Relaxed surfaces of Ag2HgSnTe2Se2 (C2)

Miller indices refer to the conventional cell with roughly a = 14.0 Å, b = 6.3 Å, c = 6.3 Å, beta = 116.1°. A slab's termination, or an adsorbate's site, needn't be the most stable one. Unless it was free, the lattice is the bulk crystal's, which may come from another functional.

A (100) slab with N added as an adsorbate (4 Ag, 2 Hg, 1 N, 4 Se, 2 Sn and 4 Te atoms, net moment 1 μB), relaxed in RPBE with the first 11 atoms held:
17
Lattice="6.431 0 0 0 6.4351 0 0 0 27.34" pbc="T T F"
Ag 0.091 0.088 7.203
Te 4.556 4.761 7.403
Se 1.923 1.742 7.627
Hg 0.001 3.282 9.085
Sn 3.218 0.105 9.227
Se 4.846 1.491 10.749
Te 1.621 4.894 10.919
Ag 3.358 3.122 12.274
Ag 6.196 6.34 12.566
Te 1.502 1.676 13.921
Se 4.709 4.708 14.091
Sn 6.364 3.333 15.649
Hg 2.939 6.339 15.677
N 6.133 1.826 17.08
Se 1.216 4.919 17.274
Ag 2.62 2.87 17.758
Te 4.534 1.023 17.961

A (100) slab with N added as an adsorbate (4 Ag, 2 Hg, 1 N, 4 Se, 2 Sn and 4 Te atoms, net moment 1 μB), relaxed in RPBE with the first 11 atoms held:
17
Lattice="6.431 0 0 0 6.4351 0 0 0 27.34" pbc="T T F"
Ag 0.091 0.088 7.203
Te 4.556 4.761 7.403
Se 1.923 1.742 7.627
Hg 0.001 3.282 9.085
Sn 3.218 0.105 9.227
Se 4.846 1.491 10.749
Te 1.621 4.894 10.919
Ag 3.358 3.122 12.274
Ag 6.196 6.34 12.566
Te 1.502 1.676 13.921
Se 4.709 4.708 14.091
Sn 6.365 3.383 15.673
Hg 3.057 6.429 15.652
Se 1.259 4.972 17.268
N 5.323 2.733 17.391
Ag 3.354 3.632 17.461
Te 4.567 0.931 17.884

A (100) slab with N added as an adsorbate (4 Ag, 2 Hg, 1 N, 4 Se, 2 Sn and 4 Te atoms, net moment 1 μB), relaxed in RPBE with the first 11 atoms held:
17
Lattice="6.431 0 0 0 6.4351 0 0 0 27.34" pbc="T T F"
Ag 0.091 0.088 7.203
Te 4.556 4.761 7.403
Se 1.923 1.742 7.627
Hg 0.001 3.282 9.085
Sn 3.218 0.105 9.227
Se 4.846 1.491 10.749
Te 1.621 4.894 10.919
Ag 3.358 3.122 12.274
Ag 6.196 6.34 12.566
Te 1.502 1.676 13.921
Se 4.709 4.708 14.091
N 5.006 3.88 15.659
Hg 3.099 0.099 15.801
Sn 0.313 2.868 16.208
Ag 3.553 3.049 17.543
Se 1.652 4.693 17.512
Te 5.216 0.963 17.714

A (100) slab with N added as an adsorbate (4 Ag, 2 Hg, 1 N, 4 Se, 2 Sn and 4 Te atoms, net moment 1 μB), relaxed in RPBE with the first 11 atoms held:
17
Lattice="6.431 0 0 0 6.4351 0 0 0 27.34" pbc="T T F"
Ag 0.091 0.088 7.203
Te 4.556 4.761 7.403
Se 1.923 1.742 7.627
Hg 0.001 3.282 9.085
Sn 3.218 0.105 9.227
Se 4.846 1.491 10.749
Te 1.621 4.894 10.919
Ag 3.358 3.122 12.274
Ag 6.196 6.34 12.566
Te 1.502 1.676 13.921
Se 4.709 4.708 14.091
Sn 6.326 3.293 15.653
Hg 2.991 6.278 15.657
Se 1.251 4.816 17.288
N 3.632 0.871 17.673
Ag 2.558 2.722 17.67
Te 5.4 1.694 17.938

A (100) slab (4 Ag, 2 Hg, 4 Se, 2 Sn and 4 Te atoms), relaxed in RPBE with the first 11 atoms held:
16
Lattice="6.431 0 0 0 6.4351 0 0 0 27.34" pbc="T T F"
Ag 0.091 0.088 7.203
Te 4.556 4.761 7.403
Se 1.923 1.742 7.627
Hg 0.001 3.282 9.085
Sn 3.218 0.105 9.227
Se 4.846 1.491 10.749
Te 1.621 4.894 10.919
Ag 3.358 3.122 12.274
Ag 6.196 6.34 12.566
Te 1.502 1.676 13.921
Se 4.709 4.708 14.091
Sn 6.339 3.323 15.609
Hg 3.12 0.062 15.758
Se 1.195 4.961 17.211
Te 4.997 1.549 17.435
Ag 3.039 3.319 17.632

A (100) slab with H added as an adsorbate (4 Ag, 1 H, 2 Hg, 4 Se, 2 Sn and 4 Te atoms), relaxed in RPBE with the first 11 atoms held:
17
Lattice="6.431 0 0 0 6.4351 0 0 0 27.34" pbc="T T F"
Ag 0.091 0.088 7.203
Te 4.556 4.761 7.403
Se 1.923 1.742 7.627
Hg 0.001 3.282 9.085
Sn 3.218 0.105 9.227
Se 4.846 1.491 10.749
Te 1.621 4.894 10.919
Ag 3.358 3.122 12.274
Ag 6.196 6.34 12.566
Te 1.502 1.676 13.921
Se 4.709 4.708 14.091
H 0.445 0.336 14.322
Sn 6.264 3.32 15.834
Hg 3.274 6.349 15.835
Se 1.252 5.079 17.287
Te 4.843 1.466 17.664
Ag 2.963 3.318 17.764
